Relaxed crystal structures

Hf4ZnGa10Al (P4mm), relaxed in r2SCAN+rVV10:
{"group": "P4mm", "cell": {"a": 3.928, "c": 17.043}, "sites": [["Hf", "1a", 0, 0, 0], ["Hf", "1a", 0, 0, 0.2359], ["Hf", "1b", 0.5, 0.5, 0.5006], ["Hf", "1b", 0.5, 0.5, 0.7365], ["Zn", "1a", 0, 0, 0.4955], ["Ga", "1a", 0, 0, 0.7389], ["Ga", "1b", 0.5, 0.5, 0.2474], ["Ga", "2c", 0.5, 0, 0.1176], ["Ga", "2c", 0.5, 0, 0.373], ["Ga", "2c", 0.5, 0, 0.6157], ["Ga", "2c", 0.5, 0, 0.8695], ["Al", "1b", 0.5, 0.5, 0.9935]]}

Hf4ZnIn10Al (P4mm), relaxed in r2SCAN+rVV10:
{"group": "P4mm", "cell": {"a": 4.23, "c": 18.571}, "sites": [["Hf", "1a", 0, 0, 0], ["Hf", "1a", 0, 0, 0.2386], ["Hf", "1b", 0.5, 0.5, 0.5008], ["Hf", "1b", 0.5, 0.5, 0.7383], ["Zn", "1a", 0, 0, 0.4986], ["In", "1a", 0, 0, 0.7416], ["In", "1b", 0.5, 0.5, 0.2488], ["In", "2c", 0.5, 0, 0.1181], ["In", "2c", 0.5, 0, 0.3775], ["In", "2c", 0.5, 0, 0.6151], ["In", "2c", 0.5, 0, 0.8728], ["Al", "1b", 0.5, 0.5, 0.9976]]}

Hf4CdIn10Al (P4mm), relaxed in r2SCAN+rVV10:
{"group": "P4mm", "cell": {"a": 4.265, "c": 18.623}, "sites": [["Hf", "1a", 0, 0, 0], ["Hf", "1a", 0, 0, 0.2365], ["Hf", "1b", 0.5, 0.5, 0.5013], ["Hf", "1b", 0.5, 0.5, 0.7398], ["Cd", "1a", 0, 0, 0.4975], ["In", "1a", 0, 0, 0.7437], ["In", "1b", 0.5, 0.5, 0.2461], ["In", "2c", 0.5, 0, 0.1169], ["In", "2c", 0.5, 0, 0.3739], ["In", "2c", 0.5, 0, 0.6181], ["In", "2c", 0.5, 0, 0.8736], ["Al", "1b", 0.5, 0.5, 0.9972]]}

Zr4ZnGa10Al (P4mm), relaxed in r2SCAN+rVV10:
{"group": "P4mm", "cell": {"a": 3.957, "c": 17.177}, "sites": [["Zr", "1a", 0, 0, 0], ["Zr", "1a", 0, 0, 0.235], ["Zr", "1b", 0.5, 0.5, 0.5006], ["Zr", "1b", 0.5, 0.5, 0.7354], ["Zn", "1a", 0, 0, 0.4941], ["Ga", "1a", 0, 0, 0.7388], ["Ga", "1b", 0.5, 0.5, 0.2481], ["Ga", "2c", 0.5, 0, 0.1173], ["Ga", "2c", 0.5, 0, 0.3725], ["Ga", "2c", 0.5, 0, 0.6152], ["Ga", "2c", 0.5, 0, 0.8688], ["Al", "1b", 0.5, 0.5, 0.9926]]}

Hf4CdGa10Al (P4mm), relaxed in r2SCAN+rVV10:
{"group": "P4mm", "cell": {"a": 3.979, "c": 17.074}, "sites": [["Hf", "1a", 0, 0, 0], ["Hf", "1a", 0, 0, 0.233], ["Hf", "1b", 0.5, 0.5, 0.5022], ["Hf", "1b", 0.5, 0.5, 0.7381], ["Cd", "1a", 0, 0, 0.4922], ["Ga", "1a", 0, 0, 0.7407], ["Ga", "1b", 0.5, 0.5, 0.2431], ["Ga", "2c", 0.5, 0, 0.1159], ["Ga", "2c", 0.5, 0, 0.3677], ["Ga", "2c", 0.5, 0, 0.6189], ["Ga", "2c", 0.5, 0, 0.87], ["Al", "1b", 0.5, 0.5, 0.9916]]}

Hf3Zn2Ga10Al (P4mm), relaxed in r2SCAN+rVV10:
{"group": "P4mm", "cell": {"a": 3.904, "c": 17.184}, "sites": [["Hf", "1a", 0, 0, 0], ["Hf", "1a", 0, 0, 0.2362], ["Zn", "1b", 0.5, 0.5, 0.4799], ["Hf", "1b", 0.5, 0.5, 0.7398], ["Zn", "1a", 0, 0, 0.5023], ["Ga", "1a", 0, 0, 0.7415], ["Ga", "1b", 0.5, 0.5, 0.2399], ["Ga", "2c", 0.5, 0, 0.1164], ["Ga", "2c", 0.5, 0, 0.3701], ["Ga", "2c", 0.5, 0, 0.6111], ["Ga", "2c", 0.5, 0, 0.8696], ["Al", "1b", 0.5, 0.5, 0.99]]}

Hf3Zn2Ga10Al (C2), no spin, relaxed in r2SCAN+rVV10:
{"group": "C2", "cell": {"a": 3.934, "b": 34.169, "c": 3.954, "beta": 90.03}, "sites": [["Hf", "2a", 0, 0, 0], ["Hf", "2a", 0, 0.1164, 0], ["Hf", "2b", 0, 0.37, 0.5], ["Zn", "4c", 0.242, 0.7442, 0.7501], ["Ga", "2a", 0, 0.3073, 0], ["Ga", "2a", 0, 0.4339, 0], ["Ga", "2a", 0, 0.5576, 0], ["Ga", "2a", 0, 0.6809, 0], ["Ga", "2a", 0, 0.8668, 0], ["Ga", "2b", 0, 0.0575, 0.5], ["Ga", "2b", 0, 0.1811, 0.5], ["Ga", "2b", 0, 0.6213, 0.5], ["Ga", "2b", 0, 0.807, 0.5], ["Ga", "2b", 0, 0.9339, 0.5], ["Al", "2b", 0, 0.4941, 0.5]]}

Hf3Zn2Ga10Al (C2), relaxed in r2SCAN+rVV10:
{"group": "B112", "cell": {"a": 3.937, "b": 3.955, "c": 34.129, "gamma": 89.98}, "sites": [["Hf", "2a", 0, 0, 0], ["Hf", "2a", 0, 0, 0.1164], ["Hf", "2b", 0, 0.5, 0.37], ["Zn", "4c", 0.2412, 0.7499, 0.744], ["Ga", "2a", 0, 0, 0.3071], ["Ga", "2a", 0, 0, 0.4339], ["Ga", "2a", 0, 0, 0.5577], ["Ga", "2a", 0, 0, 0.6808], ["Ga", "2a", 0, 0, 0.8666], ["Ga", "2b", 0, 0.5, 0.0576], ["Ga", "2b", 0, 0.5, 0.181], ["Ga", "2b", 0, 0.5, 0.6214], ["Ga", "2b", 0, 0.5, 0.8069], ["Ga", "2b", 0, 0.5, 0.9339], ["Al", "2b", 0, 0.5, 0.4941]]}

Zr4ZnGa10Al (P4mm), relaxed in PBEsol:
{"group": "P4mm", "cell": {"a": 3.947, "c": 17.121}, "sites": [["Zr", "1a", 0, 0, 0], ["Zr", "1a", 0, 0, 0.2348], ["Zr", "1b", 0.5, 0.5, 0.5005], ["Zr", "1b", 0.5, 0.5, 0.7352], ["Zn", "1a", 0, 0, 0.494], ["Ga", "1a", 0, 0, 0.7391], ["Ga", "1b", 0.5, 0.5, 0.2477], ["Ga", "2c", 0.5, 0, 0.1174], ["Ga", "2c", 0.5, 0, 0.3725], ["Ga", "2c", 0.5, 0, 0.6151], ["Ga", "2c", 0.5, 0, 0.8685], ["Al", "1b", 0.5, 0.5, 0.9924]]}

Zr4ZnGa10Al (Pmm2), relaxed in r2SCAN+rVV10:
{"group": "Pmm2", "cell": {"a": 3.936, "b": 3.948, "c": 17.295}, "sites": [["Zr", "1a", 0, 0, 0], ["Zr", "1a", 0, 0, 0.241], ["Zr", "1d", 0.5, 0.5, 0.5028], ["Zr", "1d", 0.5, 0.5, 0.7358], ["Zn", "1b", 0, 0.5, 0.1204], ["Ga", "1a", 0, 0, 0.7454], ["Ga", "1b", 0, 0.5, 0.3703], ["Ga", "1b", 0, 0.5, 0.6183], ["Ga", "1b", 0, 0.5, 0.8708], ["Ga", "1c", 0.5, 0, 0.1204], ["Ga", "1c", 0.5, 0, 0.3704], ["Ga", "1c", 0.5, 0, 0.6183], ["Ga", "1c", 0.5, 0, 0.8708], ["Ga", "1d", 0.5, 0.5, 0.0048], ["Ga", "1d", 0.5, 0.5, 0.2362], ["Al", "1a", 0, 0, 0.4905]]}
